Relaxed point defects in TiW2O8 (P2/c)

Each is one defect in a periodic cell, named by the atoms that it adds and removes. Nearby atoms may have rearranged, and its site needn't be the most stable one. Unless it was free, the lattice is the bulk crystal's, which may come from another functional.

O in place of one Ti atom (O65Ti7W16, charge -2), loosely relaxed in r2SCAN:
88
Lattice="0.0618 5.7507 9.1506 -0.0618 5.7507 -9.1506 -9.803 5.7507 0.0225" pbc="T T T"
O -1.921 7.259 -6.855
O -2.988 6.787 -6.082
O -5.521 10.941 -5.731
O -0.602 5.147 -5.632
O -5.359 8.001 -5.608
O -7.72 9.303 -5.617
O -2.729 9.292 -5.558
O -0.249 8.184 -5.413
W -1.275 3.884 -4.721
W -6.225 9.638 -4.737
W -3.616 7.704 -4.457
W -8.523 13.376 -4.4
O -4.236 6.286 -3.566
O -2.106 7.899 -3.577
O -7.049 7.993 -3.557
O -4.495 9.229 -3.594
O -9.403 9.253 -3.509
O -6.957 10.58 -3.358
O -9.178 12.071 -3.379
O -2.069 4.79 -3.282
O -2.058 10.524 -3.284
Ti -3.622 4.793 -2.311
Ti -3.619 10.584 -2.28
Ti -8.515 10.55 -2.245
O -5.287 4.836 -1.222
O -0.361 4.841 -1.18
O -3.085 6.285 -1.164
O -7.936 6.359 -1.155
O -5.281 10.566 -1.224
O -0.386 10.62 -1.187
O -3.065 12.042 -1.151
O -0.297 7.931 -1.067
O -7.93 12.052 -1.109
O -5.279 13.733 -1.089
O -5.266 7.955 -1.049
O -2.88 9.202 -1.038
O -7.744 9.321 -1.006
O -7.769 15.03 -0.958
O -0.425 2.204 -0.895
O -2.853 3.478 -0.949
W -3.778 7.593 -0.145
W -3.841 13.32 -0.144
W -8.649 13.351 -0.088
W -8.693 7.501 0.044
W -6.101 3.934 0.11
W -1.126 3.853 0.096
W -1.197 9.608 0.139
W -6.095 9.652 0.103
O -4.639 3.467 1.018
O -2.073 7.907 0.98
O -6.979 7.988 1.03
O -4.614 9.225 1.013
O -6.966 13.737 1.022
O -2.312 2.329 1.103
O -9.507 9.177 1.124
O -2.006 10.746 1.1
O -9.498 14.952 1.073
O -6.728 5.225 1.157
O -1.807 5.163 1.16
O -9.295 6.424 1.204
O -4.517 6.653 1.219
O -6.769 10.934 1.155
O -9.413 12.382 1.247
O -4.603 12.355 1.157
Ti -1.238 6.667 2.243
Ti -6.101 6.745 2.333
Ti -6.168 12.429 2.316
O -7.664 6.682 3.41
O -2.803 6.654 3.353
O -5.478 10.977 3.441
O -7.736 12.433 3.369
O -0.53 5.25 3.462
O -5.266 7.987 3.574
O -0.362 7.979 3.584
O -2.746 9.246 3.571
O -7.607 9.304 3.57
W -1.132 3.908 4.454
W -6.159 9.693 4.518
W -3.57 7.6 4.705
W -8.509 13.369 4.744
O -6.952 8.064 5.642
O -4.451 9.268 5.587
O -4.264 6.262 5.693
O -2.126 7.912 5.665
O -9.314 9.337 5.726
O -6.913 10.658 5.823
O -9.186 12.081 5.751
Ti -8.56 10.618 6.979

O in place of one Ti atom (O65Ti7W16, charge -4), loosely relaxed in r2SCAN:
88
Lattice="0.0618 5.7507 9.1506 -0.0618 5.7507 -9.1506 -9.803 5.7507 0.0225" pbc="T T T"
O -1.993 6.654 -6.533
O -0.43 4.976 -5.667
O -5.533 10.973 -5.723
O -2.946 6.591 -5.619
O -5.347 8.02 -5.563
O -2.803 9.215 -5.618
O -7.699 9.278 -5.587
O -0.264 8.159 -5.451
W -1.268 3.854 -4.714
W -6.223 9.695 -4.678
W -3.72 7.636 -4.373
W -8.539 13.384 -4.417
O -7.036 8.005 -3.521
O -2.156 8.033 -3.526
O -9.405 9.216 -3.51
O -4.542 9.326 -3.55
O -2.095 4.881 -3.4
O -4.417 6.313 -3.355
O -6.99 10.63 -3.355
O -9.192 12.077 -3.395
O -2.073 10.592 -3.342
Ti -3.638 4.841 -2.351
Ti -3.591 10.589 -2.31
Ti -8.628 10.54 -2.221
O -0.395 4.836 -1.275
O -5.301 4.868 -1.222
O -7.917 6.33 -1.17
O -5.261 10.617 -1.214
O -0.374 10.603 -1.216
O -3.052 12.084 -1.163
O -2.881 3.567 -1.125
O -3.061 6.308 -1.138
O -0.272 7.92 -1.056
O -5.246 7.982 -1.051
O -2.868 9.205 -1.072
O -7.926 12.056 -1.101
O -0.333 2.241 -1.005
O -7.714 9.342 -1.018
O -5.232 13.787 -1.028
O -7.743 15.018 -0.962
W -3.758 7.61 -0.137
W -8.611 13.352 -0.074
W -3.714 13.398 -0.134
W -8.668 7.522 -0.015
W -1.148 3.832 0.122
W -6.051 3.93 0.101
W -1.168 9.574 0.108
W -6.07 9.68 0.082
O -2.17 2.44 0.842
O -4.577 3.55 1.03
O -2.051 7.897 0.974
O -6.96 7.997 1.009
O -4.594 9.243 1.006
O -2.067 10.681 1.014
O -6.922 13.738 1.034
O -1.794 5.19 1.122
O -9.446 9.242 1.051
O -9.473 14.958 1.075
O -6.733 5.216 1.156
O -9.336 6.491 1.16
O -4.523 6.665 1.215
O -6.713 10.967 1.152
O -4.495 12.461 1.227
O -9.379 12.383 1.262
Ti -1.202 6.649 2.281
Ti -6.127 6.73 2.293
Ti -6.064 12.461 2.3
O -2.81 6.638 3.335
O -0.604 5.176 3.44
O -7.681 6.696 3.384
O -5.457 10.972 3.439
O -7.675 12.427 3.374
O -2.712 9.215 3.512
O -7.611 9.306 3.548
O -0.345 7.907 3.588
O -5.268 7.993 3.55
W -1.24 3.805 4.425
W -6.153 9.681 4.492
W -3.575 7.614 4.673
W -8.46 13.357 4.726
O -4.452 9.271 5.547
O -2.12 7.937 5.632
O -6.954 8.054 5.618
O -4.27 6.312 5.691
O -9.318 9.313 5.708
O -9.148 12.054 5.723
O -6.904 10.634 5.809
Ti -8.554 10.59 6.94

O in place of one Ti atom (O65Ti7W16, charge -1, atomic moments summing to 0.9 μB), loosely relaxed in r2SCAN:
88
Lattice="0.0618 5.7507 9.1506 -0.0618 5.7507 -9.1506 -9.803 5.7507 0.0225" pbc="T T T"
O -1.925 7.106 -6.863
O -2.913 6.705 -6.057
O -5.512 10.938 -5.743
O -0.604 5.141 -5.626
O -5.338 8.008 -5.614
O -7.73 9.325 -5.644
O -2.753 9.246 -5.542
O -0.297 8.17 -5.442
W -6.237 9.629 -4.772
W -1.268 3.875 -4.714
W -3.647 7.77 -4.4
W -8.542 13.372 -4.432
O -4.238 6.301 -3.564
O -7.047 8.006 -3.583
O -2.117 7.899 -3.549
O -4.508 9.217 -3.549
O -9.396 9.253 -3.509
O -6.938 10.593 -3.38
O -9.182 12.069 -3.402
O -2.075 4.772 -3.26
O -2.069 10.531 -3.295
Ti -3.633 4.817 -2.327
Ti -8.462 10.565 -2.276
Ti -3.606 10.643 -2.236
O -5.291 4.807 -1.227
O -0.344 4.891 -1.199
O -3.091 6.28 -1.163
O -7.964 6.366 -1.154
O -5.268 10.579 -1.221
O -0.394 10.612 -1.197
O -0.298 7.933 -1.071
O -7.92 12.059 -1.126
O -3.039 12.076 -1.12
O -5.293 13.675 -1.111
O -5.264 7.963 -1.049
O -2.88 9.212 -1.033
O -7.732 9.324 -1.028
O -7.769 15.035 -0.968
O -0.457 2.217 -0.86
O -2.831 3.455 -0.871
W -3.776 7.598 -0.147
W -8.651 13.345 -0.092
W -3.869 13.362 -0.148
W -6.127 3.94 0.115
W -1.07 3.89 0.053
W -8.69 7.513 0.058
W -6.092 9.649 0.096
W -1.19 9.599 0.136
O -4.64 3.458 1.001
O -2.072 7.905 0.978
O -6.978 7.991 1.022
O -4.616 9.226 1.013
O -6.965 13.74 1.011
O -9.459 9.215 1.098
O -1.985 10.747 1.104
O -6.765 10.938 1.145
O -9.488 14.949 1.063
O -1.809 5.142 1.166
O -6.737 5.231 1.153
O -9.301 6.443 1.217
O -4.518 6.655 1.214
O -9.416 12.378 1.238
O -4.582 12.373 1.176
O -2.287 2.275 1.281
Ti -1.251 6.649 2.233
Ti -6.085 6.756 2.337
Ti -6.169 12.409 2.303
O -7.671 6.681 3.389
O -2.805 6.661 3.356
O -5.481 10.976 3.442
O -7.734 12.444 3.357
O -0.542 5.246 3.463
O -5.271 7.989 3.575
O -0.361 7.98 3.585
O -2.746 9.246 3.584
O -7.62 9.312 3.555
W -1.134 3.912 4.465
W -6.175 9.688 4.511
W -3.566 7.609 4.712
W -8.516 13.366 4.736
O -6.98 8.062 5.622
O -4.458 9.269 5.589
O -4.259 6.266 5.706
O -2.124 7.909 5.675
O -9.338 9.338 5.696
O -9.188 12.079 5.744
O -6.925 10.653 5.818
Ti -8.565 10.621 6.973

O in place of one Ti atom (O65Ti7W16, charge -3, atomic moments summing to 0.9 μB), loosely relaxed in r2SCAN:
88
Lattice="0.0618 5.7507 9.1506 -0.0618 5.7507 -9.1506 -9.803 5.7507 0.0225" pbc="T T T"
O -2.055 6.799 -6.408
O -0.474 5.012 -5.682
O -5.524 10.957 -5.733
O -3.075 6.423 -5.638
O -5.335 8.007 -5.571
O -2.771 9.16 -5.56
O -7.712 9.283 -5.618
O -0.287 8.133 -5.443
W -1.276 3.869 -4.724
W -6.241 9.677 -4.71
W -8.537 13.364 -4.427
W -3.703 7.694 -4.289
O -4.541 9.302 -3.556
O -2.149 7.93 -3.484
O -7.049 8.003 -3.545
O -9.416 9.22 -3.53
O -2.106 4.883 -3.401
O -4.419 6.359 -3.384
O -6.987 10.612 -3.372
O -9.192 12.062 -3.401
O -2.075 10.535 -3.333
Ti -3.62 4.785 -2.324
Ti -3.599 10.643 -2.271
Ti -8.612 10.541 -2.223
O -0.386 4.825 -1.27
O -5.297 4.871 -1.227
O -7.909 6.321 -1.176
O -3.071 6.314 -1.157
O -5.254 10.613 -1.221
O -0.366 10.603 -1.222
O -3.031 12.09 -1.164
O -2.876 3.572 -1.127
O -0.276 7.928 -1.063
O -5.239 7.989 -1.056
O -7.93 12.055 -1.11
O -0.321 2.246 -0.999
O -2.862 9.229 -1.043
O -7.708 9.339 -1.02
O -5.223 13.783 -1.032
O -7.738 15.017 -0.967
W -3.754 7.616 -0.147
W -8.621 13.356 -0.088
W -3.728 13.386 -0.106
W -8.648 7.524 -0.025
W -1.125 3.833 0.13
W -6.046 3.925 0.092
W -1.17 9.613 0.122
W -6.069 9.682 0.092
O -2.161 2.423 0.831
O -4.566 3.533 1.019
O -2.05 7.924 0.979
O -6.945 8 1.005
O -4.59 9.253 1.008
O -1.985 10.772 1.049
O -6.922 13.735 1.031
O -6.718 5.212 1.147
O -1.797 5.191 1.116
O -9.439 9.252 1.068
O -6.715 10.97 1.148
O -9.471 14.968 1.064
O -9.314 6.513 1.167
O -4.512 6.674 1.213
O -4.496 12.434 1.221
O -9.389 12.391 1.252
Ti -6.113 6.722 2.289
Ti -1.216 6.676 2.25
Ti -6.096 12.477 2.317
O -2.805 6.629 3.338
O -0.58 5.185 3.42
O -7.675 6.684 3.376
O -5.479 10.97 3.438
O -7.696 12.428 3.364
O -2.718 9.203 3.511
O -7.62 9.296 3.541
O -0.356 7.919 3.575
O -5.267 7.988 3.555
W -1.181 3.847 4.427
W -6.161 9.672 4.481
W -3.569 7.613 4.667
W -8.487 13.356 4.724
O -4.45 9.28 5.547
O -2.121 7.94 5.631
O -6.967 8.046 5.617
O -4.257 6.3 5.689
O -9.329 9.312 5.686
O -9.162 12.051 5.722
O -6.912 10.626 5.803
Ti -8.536 10.593 6.943

O in place of one Ti atom (O65Ti7W16, charge +1, atomic moments summing to 0.8 μB), loosely relaxed in r2SCAN:
88
Lattice="0.0618 5.7507 9.1506 -0.0618 5.7507 -9.1506 -9.803 5.7507 0.0225" pbc="T T T"
O -1.531 6.22 -6.035
O -7.722 9.287 -5.659
O -5.512 10.929 -5.723
O -0.715 5.273 -5.647
O -5.298 7.989 -5.6
O -2.746 9.039 -5.627
O -2.723 6.149 -5.513
O -0.295 8.121 -5.49
W -6.266 9.632 -4.723
W -8.522 13.389 -4.451
W -1.455 3.59 -4.351
W -3.706 7.79 -4.314
O -7.051 8.002 -3.586
O -9.418 9.275 -3.621
O -4.34 6.355 -3.474
O -2.142 7.921 -3.507
O -4.533 9.257 -3.512
O -9.212 12.059 -3.472
O -2.115 10.537 -3.392
O -6.985 10.59 -3.384
O -2.097 4.865 -3.293
Ti -3.791 4.827 -2.238
Ti -8.573 10.603 -2.22
Ti -3.569 10.659 -2.205
O -0.374 4.728 -1.296
O -5.36 4.874 -1.221
O -3.109 6.334 -1.154
O -7.957 6.383 -1.179
O -5.252 10.636 -1.234
O -0.407 10.633 -1.232
O -7.955 12.088 -1.157
O -3.004 12.11 -1.17
O -0.389 2.251 -1.086
O -2.91 3.609 -1.084
O -0.317 7.964 -1.068
O -5.252 8.008 -1.039
O -7.738 9.331 -1.02
O -2.871 9.263 -1.028
O -5.215 13.788 -1.007
O -7.779 15.044 -0.989
W -3.77 7.628 -0.122
W -8.651 13.4 -0.131
W -3.707 13.399 -0.096
W -8.549 7.577 0.017
W -6.074 3.867 0.137
W -6.053 9.694 0.074
W -1.197 9.667 0.148
W -1.198 3.895 0.162
O -2.123 2.391 0.861
O -4.581 3.56 1.042
O -6.949 7.988 1.016
O -2.069 7.974 0.994
O -9.479 9.252 1.018
O -4.601 9.277 1.02
O -6.933 13.746 1.003
O -6.781 5.19 1.146
O -1.843 5.25 1.126
O -9.413 6.574 1.09
O -1.98 10.856 1.085
O -6.723 10.984 1.118
O -9.491 15.012 1.061
O -4.529 6.677 1.232
O -9.403 12.421 1.225
O -4.459 12.448 1.243
Ti -1.169 6.75 2.225
Ti -6.13 6.59 2.272
Ti -6.076 12.423 2.288
O -7.698 12.407 3.328
O -0.621 5.199 3.393
O -7.684 6.684 3.353
O -2.827 6.655 3.388
O -5.45 10.978 3.429
O -7.616 9.305 3.544
O -0.366 7.945 3.559
O -5.281 7.975 3.564
O -2.686 9.224 3.556
W -1.184 3.867 4.41
W -6.186 9.726 4.511
W -3.741 7.589 4.587
W -8.478 13.332 4.663
O -6.976 8.071 5.623
O -9.365 9.334 5.64
O -4.483 9.284 5.56
O -4.277 6.318 5.693
O -2.132 7.951 5.705
O -9.186 12.081 5.702
O -6.946 10.687 5.798
Ti -8.596 10.613 6.933

O in place of one W atom (O65Ti8W15, charge +2), loosely relaxed in r2SCAN:
88
Lattice="0.0618 5.7507 9.1506 -0.0618 5.7507 -9.1506 -9.803 5.7507 0.0225" pbc="T T T"
Ti -1.29 6.677 -6.866
O -2.886 6.688 -5.777
O -7.873 12.401 -5.784
O -0.658 5.183 -5.721
O -5.562 10.973 -5.748
O -5.341 7.977 -5.554
O -0.461 7.981 -5.559
O -7.709 9.251 -5.587
O -2.808 9.295 -5.605
W -1.307 3.89 -4.679
W -6.222 9.665 -4.706
W -3.66 7.585 -4.409
W -8.646 13.381 -4.348
O -4.546 9.256 -3.593
O -7.054 8.002 -3.495
O -2.175 8.002 -3.526
O -9.425 9.267 -3.524
O -4.285 6.257 -3.375
O -6.996 10.605 -3.359
O -9.264 12.049 -3.387
O -2.095 4.82 -3.325
Ti -3.759 4.621 -2.398
Ti -3.771 10.604 -2.34
Ti -8.553 10.486 -2.239
O -0.39 4.826 -1.239
O -5.235 4.863 -1.223
O -5.298 10.362 -1.223
O -3.112 12.076 -1.164
O -0.339 2.186 -1.076
O -7.911 6.303 -1.126
O -2.806 9.443 -1.107
O -7.989 12.065 -1.139
O -7.636 14.962 -1.09
O -2.849 3.551 -0.998
O -3.118 6.587 -0.971
O -5.047 7.759 -0.983
O -0.396 7.982 -0.95
O -7.766 9.234 -0.996
O -5.199 13.789 -1.003
O -0.062 10.429 -0.705
O -4.184 7.002 -0.333
W -8.612 13.424 -0.191
W -8.678 7.601 -0.132
W -3.718 13.354 -0.095
W -6.008 3.903 0.134
W -1.167 3.916 0.113
W -1.574 9.487 0.186
W -6.068 9.639 0.276
O -9.39 15.521 0.566
O -4.312 6.713 0.935
O -2.049 2.243 0.996
O -6.953 7.99 1.015
O -9.472 9.246 1.009
O -6.952 13.813 1.02
O -4.55 3.562 1.068
O -1.755 5.249 1.133
O -6.674 5.268 1.112
O -9.446 6.689 1.248
O -4.636 9.326 1.173
O -1.959 10.924 1.174
O -6.767 11.022 1.156
O -4.531 12.443 1.237
O -1.862 8.083 1.263
O -9.318 12.636 1.299
Ti -1.075 6.649 2.332
Ti -6.142 12.512 2.305
Ti -6.342 6.692 2.387
O -2.797 6.623 3.305
O -5.484 10.947 3.427
O -7.704 12.41 3.418
O -0.515 5.183 3.461
O -5.301 7.963 3.537
O -7.673 9.286 3.505
O -0.349 7.985 3.645
O -2.742 9.245 3.581
W -6.17 9.606 4.358
W -1.287 3.902 4.468
W -3.556 7.553 4.635
W -8.478 13.34 4.77
O -4.493 9.209 5.55
O -2.129 7.933 5.613
O -7.025 7.967 5.576
O -9.369 9.262 5.65
O -4.313 6.291 5.676
O -2.026 4.863 5.805
O -6.887 10.565 5.785
O -9.155 12.026 5.797
Ti -8.361 10.575 6.852

O in place of one W atom (O65Ti8W15, charge +4, atomic moments summing to 1.7 μB), loosely relaxed in r2SCAN:
88
Lattice="0.0618 5.7507 9.1506 -0.0618 5.7507 -9.1506 -9.803 5.7507 0.0225" pbc="T T T"
Ti -1.388 6.663 -6.833
O -7.86 12.444 -5.778
O -0.625 5.156 -5.734
O -2.909 6.674 -5.712
O -5.548 11.014 -5.707
O -2.828 9.305 -5.593
O -5.339 8.01 -5.533
O -0.488 7.984 -5.545
O -7.69 9.273 -5.542
W -6.201 9.704 -4.678
W -3.688 7.622 -4.354
W -8.628 13.416 -4.361
O -7.021 7.994 -3.45
O -2.187 8.042 -3.509
O -9.431 9.275 -3.526
O -4.546 9.295 -3.548
O -2.184 4.877 -3.408
O -9.295 12.055 -3.409
O -4.32 6.33 -3.289
O -6.983 10.614 -3.31
O -2.022 5.71 -2.38
Ti -3.865 4.668 -2.276
Ti -8.612 10.605 -2.331
Ti -3.658 10.631 -2.344
O -5.315 4.825 -1.194
O -0.339 4.752 -1.201
O -7.937 6.283 -1.089
O -2.827 9.415 -1.112
O -5.273 10.472 -1.115
O -7.994 12.066 -1.138
O -3.08 12.079 -1.147
O -7.664 14.959 -1.059
O -0.352 2.186 -1.008
O -2.883 3.531 -0.986
O -5.136 7.817 -1.022
O -0.415 7.971 -0.952
O -7.77 9.261 -0.975
O -5.238 13.759 -0.986
O -0.083 10.422 -0.679
O -4.537 7.006 -0.323
W -8.645 13.41 -0.176
W -3.755 13.345 -0.098
W -8.705 7.523 -0.04
W -1.165 3.839 0.124
W -6.283 9.668 0.1
W -6.065 3.87 0.209
W -1.597 9.476 0.194
O -9.419 15.498 0.59
O -2.079 2.222 1.028
O -7.016 7.989 1.009
O -4.573 3.532 1.085
O -1.853 5.232 1.061
O -4.659 8.965 1.084
O -9.507 9.227 1.084
O -6.983 13.798 1.059
O -6.627 5.296 1.151
O -2.002 10.897 1.202
O -6.762 10.954 1.182
O -9.488 6.621 1.287
O -4.516 7.671 1.315
O -1.871 8.071 1.263
O -4.542 12.414 1.251
O -9.351 12.579 1.289
Ti -1.157 6.54 2.23
Ti -6.297 6.73 2.406
Ti -6.098 12.518 2.359
O -0.527 5.176 3.426
O -2.788 6.671 3.351
O -5.472 10.957 3.434
O -7.677 12.417 3.445
O -2.731 9.308 3.545
O -5.303 7.992 3.632
O -0.295 7.991 3.551
O -7.671 9.285 3.553
W -1.134 9.478 4.294
W -1.283 3.894 4.438
W -6.169 9.643 4.411
W -3.568 7.599 4.672
W -8.425 13.341 4.81
O -7.045 7.979 5.623
O -2.098 8.068 5.592
O -4.494 9.249 5.571
O -4.275 6.338 5.718
O -9.378 9.276 5.65
O -2.002 4.89 5.8
O -6.898 10.591 5.819
O -9.152 12.044 5.808
Ti -8.391 10.559 6.88

O in place of one W atom (O65Ti8W15, charge -2), loosely relaxed in r2SCAN:
88
Lattice="0.0618 5.7507 9.1506 -0.0618 5.7507 -9.1506 -9.803 5.7507 0.0225" pbc="T T T"
Ti -1.236 6.697 -6.872
O -2.861 6.681 -5.816
O -0.662 5.213 -5.688
O -5.541 10.929 -5.665
O -7.813 12.359 -5.75
O -5.337 7.976 -5.559
O -0.427 7.974 -5.583
O -2.787 9.248 -5.606
O -7.699 9.266 -5.581
W -6.212 9.63 -4.671
W -1.331 3.917 -4.64
W -3.621 7.617 -4.458
W -8.556 13.3 -4.472
O -4.517 9.233 -3.56
O -4.312 6.287 -3.456
O -7.08 7.979 -3.508
O -2.157 7.98 -3.525
O -9.435 9.269 -3.538
O -9.236 12.035 -3.393
O -2.115 4.864 -3.301
O -6.984 10.575 -3.313
Ti -3.812 4.767 -2.328
Ti -3.638 10.512 -2.226
Ti -8.554 10.586 -2.241
O -0.403 4.838 -1.229
O -5.312 4.87 -1.199
O -5.266 10.402 -1.223
O -0.343 10.575 -1.216
O -7.953 6.321 -1.148
O -3.204 6.449 -1.068
O -5.065 7.641 -1.1
O -2.709 9.461 -1.087
O -7.959 12.054 -1.115
O -3.086 12.104 -1.134
O -0.342 2.231 -1.049
O -2.885 3.585 -0.983
O -0.34 7.961 -1.031
O -7.774 9.251 -1.004
O -5.223 13.761 -1.032
O -7.74 15.007 -1.026
O -3.94 7.364 -0.515
W -8.639 7.621 -0.154
W -8.656 13.374 -0.091
W -3.747 13.392 -0.104
W -1.174 3.92 0.125
W -6.106 3.896 0.162
W -6.024 9.614 0.24
W -1.221 9.588 0.175
O -6.903 7.965 0.943
O -2.045 2.257 0.998
O -9.485 9.285 1.04
O -6.948 13.743 1.01
O -9.404 15.058 0.97
O -4.607 3.533 1.056
O -1.833 5.238 1.127
O -6.758 10.978 1.15
O -1.817 10.965 1.15
O -6.816 5.163 1.159
O -9.399 6.702 1.239
O -1.89 8.087 1.154
O -4.614 9.329 1.161
O -4.521 12.44 1.233
O -4.523 6.512 1.345
O -9.394 12.441 1.261
Ti -5.933 6.692 2.22
Ti -1.271 6.766 2.255
Ti -6.121 12.418 2.326
O -0.549 5.194 3.411
O -2.797 6.64 3.408
O -5.497 10.946 3.438
O -7.719 12.438 3.366
O -7.661 9.248 3.505
O -5.242 8.005 3.629
O -0.381 8.006 3.605
O -2.742 9.283 3.589
W -1.231 3.932 4.443
W -6.213 9.632 4.458
W -3.598 7.587 4.721
W -8.51 13.365 4.728
O -7.017 8.007 5.6
O -2.123 8.019 5.649
O -9.392 9.277 5.585
O -4.5 9.276 5.617
O -2.019 4.893 5.745
O -4.274 6.314 5.746
O -9.17 12.053 5.73
O -6.943 10.594 5.777
Ti -8.615 10.513 6.91

O in place of one W atom (O65Ti8W15, charge -4), loosely relaxed in r2SCAN:
88
Lattice="0.0618 5.7507 9.1506 -0.0618 5.7507 -9.1506 -9.803 5.7507 0.0225" pbc="T T T"
Ti -1.244 6.694 -6.879
O -0.616 5.194 -5.764
O -2.858 6.664 -5.789
O -7.803 12.371 -5.758
O -5.533 10.951 -5.739
O -0.429 7.98 -5.583
O -7.686 9.262 -5.609
O -2.787 9.278 -5.632
O -5.322 8.004 -5.547
W -1.304 3.88 -4.743
W -6.185 9.641 -4.736
W -3.644 7.616 -4.453
W -8.541 13.345 -4.457
O -9.414 9.261 -3.58
O -4.523 9.278 -3.559
O -7.068 7.983 -3.516
O -2.161 8.032 -3.548
O -2.05 4.808 -3.424
O -4.301 6.353 -3.401
O -6.966 10.569 -3.353
O -9.231 12.047 -3.416
Ti -8.523 10.607 -2.26
Ti -3.65 10.492 -2.236
Ti -3.503 5.018 -2.1
O -0.322 4.785 -1.238
O -5.264 4.894 -1.158
O -2.585 6.047 -1.211
O -5.282 10.562 -1.195
O -0.35 10.565 -1.211
O -7.971 6.332 -1.11
O -2.732 9.443 -1.1
O -7.953 12.071 -1.138
O -3.087 12.073 -1.132
O -0.347 2.219 -1.044
O -2.835 3.424 -0.98
O -0.32 7.981 -1.049
O -7.779 9.258 -0.986
O -5.228 13.744 -1.026
O -7.726 15.024 -1.021
O -5.461 7.916 -0.822
O -4.363 7.276 -0.205
W -8.649 7.646 -0.126
W -8.659 13.369 -0.069
W -3.758 13.351 -0.098
W -6.068 3.938 0.115
W -1.217 3.937 0.085
W -1.253 9.538 0.167
W -5.985 9.615 0.185
O -2.06 2.223 1.02
O -9.555 9.267 1.043
O -6.966 13.73 1.006
O -9.42 15.04 0.97
O -4.606 3.503 1.058
O -4.674 6.764 1.115
O -7.044 8.044 1.123
O -1.898 8.057 1.141
O -1.829 10.932 1.132
O -6.812 5.17 1.156
O -1.87 5.184 1.186
O -9.421 6.685 1.241
O -4.637 9.45 1.214
O -6.848 10.969 1.166
O -9.427 12.413 1.231
O -4.544 12.402 1.247
Ti -6.095 6.772 2.233
Ti -6.198 12.349 2.235
Ti -1.336 6.714 2.276
O -2.87 6.654 3.344
O -0.545 5.197 3.425
O -7.731 12.428 3.376
O -2.723 9.253 3.501
O -5.5 10.96 3.462
O -5.301 7.957 3.57
O -0.368 7.952 3.577
O -7.638 9.239 3.588
W -1.25 3.926 4.444
W -6.148 9.659 4.521
W -3.635 7.62 4.739
W -8.498 13.359 4.743
O -4.505 9.207 5.526
O -7.019 7.979 5.647
O -2.108 7.975 5.591
O -9.387 9.271 5.595
O -2.025 4.914 5.738
O -4.283 6.311 5.734
O -6.922 10.603 5.823
O -9.161 12.05 5.753
Ti -8.62 10.519 6.942

O in place of one W atom (O65Ti8W15, charge -6), loosely relaxed in r2SCAN:
88
Lattice="0.0618 5.7507 9.1506 -0.0618 5.7507 -9.1506 -9.803 5.7507 0.0225" pbc="T T T"
Ti -1.263 6.733 -6.889
O -2.87 6.7 -5.811
O -0.675 5.249 -5.69
O -7.701 9.244 -5.653
O -5.548 10.928 -5.682
O -7.83 12.329 -5.722
O -0.418 8.009 -5.571
O -2.755 9.301 -5.599
O -5.29 8.024 -5.539
W -6.201 9.595 -4.744
W -1.344 3.978 -4.598
W -3.643 7.662 -4.478
W -8.537 13.337 -4.476
O -7.105 7.989 -3.565
O -9.421 9.295 -3.604
O -4.506 9.311 -3.556
O -4.319 6.374 -3.453
O -2.162 8.046 -3.53
O -6.944 10.573 -3.367
O -9.236 12.079 -3.394
O -2.137 4.94 -3.326
Ti -8.48 10.621 -2.278
Ti -3.675 10.549 -2.241
Ti -3.604 5.385 -1.864
O -0.232 4.733 -1.326
O -5.259 10.532 -1.251
O -0.342 10.569 -1.172
O -5.315 4.864 -1.133
O -8.065 6.412 -1.101
O -5.308 7.808 -1.147
O -7.743 9.227 -1.068
O -2.705 9.513 -1.085
O -7.956 12.1 -1.131
O -3.062 12.111 -1.122
O -0.463 2.263 -1.045
O -2.944 3.471 -0.983
O -4.051 7.147 -1.035
O -0.367 7.986 -1.041
O -5.249 13.717 -1.006
O -7.748 15.029 -1.017
O -2.242 5.746 -0.812
W -8.748 7.768 -0.118
W -8.694 13.376 -0.069
W -3.765 13.366 -0.084
W -1.34 4.081 -0.017
W -5.832 9.27 -0.003
W -6.118 3.892 0.155
W -1.283 9.524 0.193
O -9.574 9.364 0.916
O -2.092 2.276 1.018
O -7.012 7.99 1.008
O -6.988 13.674 0.99
O -9.422 15.025 0.978
O -4.652 3.47 1.094
O -4.498 9.241 1.054
O -6.691 10.779 1.05
O -6.851 5.137 1.167
O -1.905 8.055 1.173
O -1.817 10.943 1.161
O -9.459 12.389 1.217
O -4.535 12.361 1.245
O -9.445 6.753 1.268
O -1.855 5.068 1.429
O -4.545 6.495 1.381
Ti -6.223 12.126 2.096
Ti -5.943 6.717 2.203
Ti -1.356 6.676 2.314
O -7.737 12.38 3.33
O -0.487 5.235 3.506
O -2.819 6.701 3.45
O -5.499 10.923 3.454
O -5.254 8 3.599
O -0.388 8.001 3.593
O -7.635 9.227 3.581
O -2.735 9.305 3.591
W -1.216 3.953 4.493
W -6.158 9.646 4.551
W -8.524 13.35 4.65
W -3.632 7.704 4.79
O -7.009 7.998 5.643
O -9.388 9.303 5.627
O -4.539 9.251 5.591
O -2.108 8.073 5.671
O -9.173 12.084 5.732
O -2.009 4.95 5.76
O -4.267 6.365 5.769
O -6.942 10.626 5.829
Ti -8.629 10.6 6.974
